Relaxed surfaces of AgTlHgMgS4 (I-4)

Miller indices refer to the conventional cell with roughly a = 5.9 Å, c = 11.5 Å. A slab's termination, or an adsorbate's site, needn't be the most stable one. Unless it was free, the lattice is the bulk crystal's, which may come from another functional.

A (110) slab (3 Ag, 3 Hg, 3 Mg, 12 S and 3 Tl atoms), relaxed in r2SCAN with the first 8 atoms held:
24
Lattice="7.1353 0 0 -2.3134 6.7498 0 0 0 24.8436" pbc="T T F"
S -0.005 2.547 11.348
Ag 0 0 11.419
Tl 2.411 3.375 11.419
S 2.41 5.928 11.49
Mg 3.568 0 13.492
S 3.578 2.454 13.496
Hg -1.157 3.375 13.492
S -1.064 5.945 13.489
S 2.386 5.919 7.059
S -0.067 2.651 7.245
Tl 6.812 0.262 7.734
Ag 2.119 3.598 7.824
Hg 1.339 6.679 9.23
Mg -1.122 3.407 9.31
S 3.722 2.522 9.392
S -1.099 5.851 9.36
S 2.41 5.846 15.465
Tl 7.111 0.008 15.58
S 0.103 2.562 15.595
Ag 2.641 3.269 15.793
Hg 3.384 0.444 17.14
Mg 5.713 3.547 17.182
S -1.109 5.905 17.628
S 3.679 2.664 18.007

A (100) slab (4 Ag, 4 Hg, 4 Mg, 16 S and 4 Tl atoms), relaxed in r2SCAN with the first 12 atoms held:
32
Lattice="5.8656 0 0 0 11.612 0 0 0 26.2264" pbc="T T F"
Tl 2.933 0 11.647
Mg 0 2.903 11.647
Ag 2.933 5.806 11.647
Hg 0 8.709 11.647
S 4.452 1.485 13.066
S 1.419 4.321 13.06
S 4.346 7.291 13.161
S 1.514 10.127 13.166
Ag 0 0 14.58
Hg 2.933 2.903 14.58
Tl 0 5.806 14.58
Mg 2.933 8.709 14.58
S 3.705 0.605 7.127
S 2.121 10.855 7.303
Ag 0.08 0.136 8.62
Tl 1.149 4.898 8.707
Hg 3.742 2.314 8.853
Mg 2.654 9.236 9.043
S 1.524 7.402 10.025
S 4.495 4.251 10.099
S 1.45 1.558 10.238
S 4.506 10.242 10.159
S 1.482 7.364 15.988
S 4.292 4.436 16.067
S 4.304 10.057 16.128
S 1.409 1.596 16.201
Mg 0.279 3.43 17.184
Hg 5.056 8.12 17.373
Tl 1.784 10.704 17.519
Ag 2.853 5.942 17.606
S 0.811 5.049 18.924
S 5.093 6.411 19.1

A (103) slab (8 Ag, 8 Hg, 8 Mg, 32 S and 8 Tl atoms), relaxed in r2SCAN with the first 22 atoms held:
64
Lattice="10.9418 0 0 3.1444 11.3019 0 0 0 27.3226" pbc="T T F"
S 4.643 0.28 11.585
S 6.215 5.931 11.585
Ag 7.734 3.937 12.046
Ag 9.306 9.588 12.046
S 10.118 4.741 12.451
S 11.69 10.392 12.451
Mg 11.633 2.852 12.854
Mg 13.205 8.503 12.854
S 2.96 3.693 13.259
S 4.533 9.344 13.259
Tl 4.589 1.767 13.661
Tl 6.162 7.418 13.661
S 6.925 2.694 14.119
S 8.497 8.345 14.119
Hg 8.488 0.683 14.469
Hg 10.06 6.334 14.469
S 10.868 1.592 14.816
S 12.44 7.243 14.816
Ag 3.017 5.249 15.277
Ag 4.589 10.9 15.277
S 3.829 0.402 15.682
S 5.401 6.053 15.682
Tl 2.178 0.183 7.566
S 5.006 0.274 7.663
S 6.078 5.107 8.108
S 10.634 4.848 8.222
Hg 10.088 10.344 8.217
S 12.49 10.257 8.285
Hg 8.334 4.166 8.65
S 4.53 3.961 8.931
S 5.344 9.038 9.021
Ag 11.469 2.994 9.402
Ag 2.963 8.516 9.37
Mg 5.388 1.644 9.593
Mg 6.771 7.173 9.593
S 9.047 8.111 9.884
S 7.688 2.217 10.165
Tl 9.433 0.343 10.41
Tl 10.687 6.294 10.421
S 0.836 1.25 10.949
S 2.162 6.889 10.992
Hg 5.664 10.282 11.141
Hg 3.868 4.879 11.226
Mg 6.868 4.185 16.101
Mg 8.389 9.742 16.127
S 10.759 10.487 16.428
S 9.154 5.014 16.541
Tl 10.694 3.046 16.954
Tl 12.563 8.637 16.966
S 2.197 3.741 17.091
S 4.021 9.462 17.359
Hg 5.851 7.442 17.803
Hg 3.879 1.909 17.89
Ag 8.638 0.545 18.042
Ag 9.804 6.915 18.102
S 7.972 8.588 18.219
S 5.849 3.581 18.318
Mg 2.7 5.536 18.531
Mg 1.121 0.09 18.798
S 12.077 7.268 19.029
S 10.32 1.761 19.119
S 5.052 5.311 19.226
S 3.161 0.619 19.861
Tl 8.826 10.727 19.948

A (001) slab (3 Ag, 3 Hg, 3 Mg, 12 S and 3 Tl atoms), relaxed in r2SCAN with the first 12 atoms held:
24
Lattice="5.8656 0 0 0 5.8656 0 0 0 30.3334" pbc="T T F"
S 4.346 1.419 11.521
S 1.519 4.447 11.521
Tl 0 0 13.006
Ag 2.933 2.933 13.006
S 1.419 1.519 14.491
S 4.447 4.346 14.491
Hg 2.933 0 15.909
Mg 0 2.933 15.909
S 4.452 1.514 17.327
S 1.414 4.352 17.327
Ag 0 0 18.812
Tl 2.933 2.933 18.812
Tl 2.933 2.933 6.559
Ag 0 0 8.372
S 1.7 1.575 8.652
S 4.166 4.29 8.652
Mg 2.933 0 10.091
Hg 0 2.933 10.08
S 1.475 1.339 20.272
S 4.39 4.527 20.272
Mg 2.933 0 21.741
Hg 0 2.933 21.723
S 3.662 2.171 23.042
S 2.204 3.695 23.042

A (102) slab (5 Ag, 5 Hg, 5 Mg, 20 S and 5 Tl atoms), relaxed in r2SCAN with the first 8 atoms held:
40
Lattice="5.8656 0 0 0 16.5063 0 0 0 22.7704" pbc="T T F"
S 4.352 6.12 11.326
S 4.346 1.968 11.444
Hg 0 4.042 11.387
Ag 0 8.169 11.387
S 4.452 10.289 11.377
Mg 0 12.295 11.387
S 4.447 14.298 11.401
Tl 0 16.422 11.387
S 4.435 1.931 6.974
S 4.297 14.531 6.986
S 4.289 10.233 7.114
S 4.345 6.121 7.305
Ag 5.372 12.431 7.674
Mg 5.54 16.41 7.677
Tl 5.51 3.972 7.764
Hg 5.565 8.317 7.903
Hg 3.077 14.324 9.113
Ag 3.131 1.893 9.155
S 1.6 4.022 9.339
Mg 2.934 6.093 9.315
Tl 2.96 10.379 9.253
S 1.455 16.454 9.289
S 1.628 8.14 9.407
S 1.384 12.353 9.359
S 1.503 8.131 13.434
S 1.497 12.365 13.354
S 1.572 16.398 13.424
Mg 2.932 1.977 13.531
S 1.464 3.962 13.494
Tl 2.994 5.989 13.549
Hg 2.932 10.221 13.479
Ag 3.184 14.377 13.651
Hg 5.517 0.155 14.987
Mg 5.549 8.203 14.966
Tl 5.507 12.439 15.046
Ag 5.335 3.981 15.059
S 4.091 1.967 15.645
S 4.386 6.243 15.601
S 4.417 10.236 15.593
S 4.434 14.452 15.851

A (101) slab (6 Ag, 6 Hg, 6 Mg, 24 S and 6 Tl atoms), relaxed in r2SCAN with the first 22 atoms held:
48
Lattice="7.1353 0 0 -2.3134 10.6944 0 0 0 30.1067" pbc="T T F"
S 0 1.55 11.754
S 2.411 6.898 11.754
Ag 4.724 1.087 12.436
Ag 0 6.434 12.436
S 3.558 3.274 13.028
S -1.167 8.621 13.028
Hg 1.157 2.696 13.744
Hg 3.568 8.043 13.744
S 0.005 4.881 14.456
S 2.416 10.229 14.456
Tl 4.724 4.304 15.053
Tl 0 9.651 15.053
S 1.064 1.077 15.74
S 3.475 6.424 15.74
Mg 5.881 0.565 16.362
Mg 1.157 5.913 16.362
S 4.725 2.638 16.989
S 0 7.985 16.989
Ag 2.313 2.174 17.671
Ag 4.724 7.521 17.671
S 1.147 4.361 18.264
S 3.558 9.708 18.264
S 1.255 7.738 7.64
S 5.896 2.386 7.699
Ag 6.71 0.236 8.192
Hg -0.287 6.611 8.964
Hg 3.896 1.803 9.104
S 2.446 3.873 9.107
S 4.968 8.916 9.246
Tl 0.14 3.094 9.728
Tl 2.516 8.447 9.672
S 5.877 5.166 10.578
S 1.174 10.565 10.556
Mg 3.474 4.821 11.112
Mg -1.188 10.154 11.119
Hg 1.196 9.128 18.922
Hg 5.925 3.756 19.014
S 2.281 0.559 19.663
S 4.584 5.911 19.652
Tl 6.956 0.155 20.347
Tl 2.207 5.148 20.452
S 0.908 7.388 20.879
S 5.818 2.265 21.076
Mg 3.43 2.028 21.188
Mg -1.467 7.38 21.176
Ag 2.723 8.432 21.927
S 2.287 3.692 22.38
S 4.854 9.275 22.373

A (123) slab (10 Ag, 10 Hg, 10 Mg, 40 S and 10 Tl atoms), relaxed in r2SCAN with the first 30 atoms held:
80
Lattice="13.1159 0 0 2.6232 14.0274 0 0 0 25.2574" pbc="T T F"
S 4.565 2.781 10.692
S 5.876 9.795 10.692
Hg 13.116 1.276 11
Hg 14.427 8.29 11
S 3.345 6.733 11.232
S 4.657 13.747 11.232
Tl 11.804 5.151 11.543
Tl 13.116 12.164 11.543
S 0.682 3.591 11.888
S 1.993 10.605 11.888
Mg 9.181 2.012 12.086
Mg 10.493 9.025 12.086
S 11.082 0.484 12.36
S 12.394 7.498 12.36
Ag 7.87 5.887 12.629
Ag 9.181 12.9 12.629
S 9.811 4.253 12.864
S 11.123 11.266 12.864
Hg 5.246 2.748 13.172
Hg 6.558 9.761 13.172
S 7.28 1.191 13.403
S 8.591 8.205 13.403
Tl 3.935 6.622 13.714
Tl 5.246 13.636 13.714
S 5.928 5.063 14.059
S 7.24 12.076 14.059
Mg 1.312 3.483 14.257
Mg 2.623 10.497 14.257
S 3.213 1.956 14.532
S 4.524 8.97 14.532
S 1.32 2.088 7.514
S 4.891 7.451 7.653
S 3.575 11.684 7.749
Tl 3.339 9.243 7.884
S 1.887 3.994 8.023
S 12.642 1.433 8.424
Mg 13.482 5.877 8.378
S 14.059 8.238 8.377
Tl 7.454 10.484 8.405
Mg 14.832 12.952 8.429
Tl 6.206 3.669 8.464
Ag 10.811 3.038 8.873
Ag 12.262 9.859 8.921
S 11.249 5.454 9.042
S 12.621 12.368 9.037
Hg 7.539 0.201 9.665
S 8.647 2.275 9.689
Hg 8.842 7.26 9.701
S 9.972 9.327 9.692
Mg 5.379 7.509 10.041
S 8.366 12.775 10.084
S 7.096 5.768 10.199
Ag 3.939 11.357 10.338
Ag 2.662 4.408 10.445
Mg 4.165 0.493 10.476
Ag 12.877 7.635 14.841
Ag 11.593 0.719 14.861
S 1.835 5.798 15.01
S 3.163 12.806 15.023
Hg 11.964 11.229 15.329
Hg 10.613 4.024 15.478
S 12.686 2.708 15.683
S 13.95 9.692 15.686
Tl 9.152 7.914 15.924
Tl 7.925 0.993 15.965
S 11.219 6.483 16.248
S 12.573 13.514 16.155
Mg 6.673 4.891 16.48
Mg 8.074 11.879 16.483
Ag 4.581 1.964 16.662
S 8.54 3.353 16.689
Hg 3.267 4.962 16.698
Ag 5.862 9.029 16.658
S 9.942 10.275 16.651
Hg 4.632 11.998 16.699
S 6.01 0.067 17.268
S 7.25 7.102 17.296
S 4.906 4.037 18.013
Tl 12.251 8.754 18.007
S 6.282 11.08 18.012
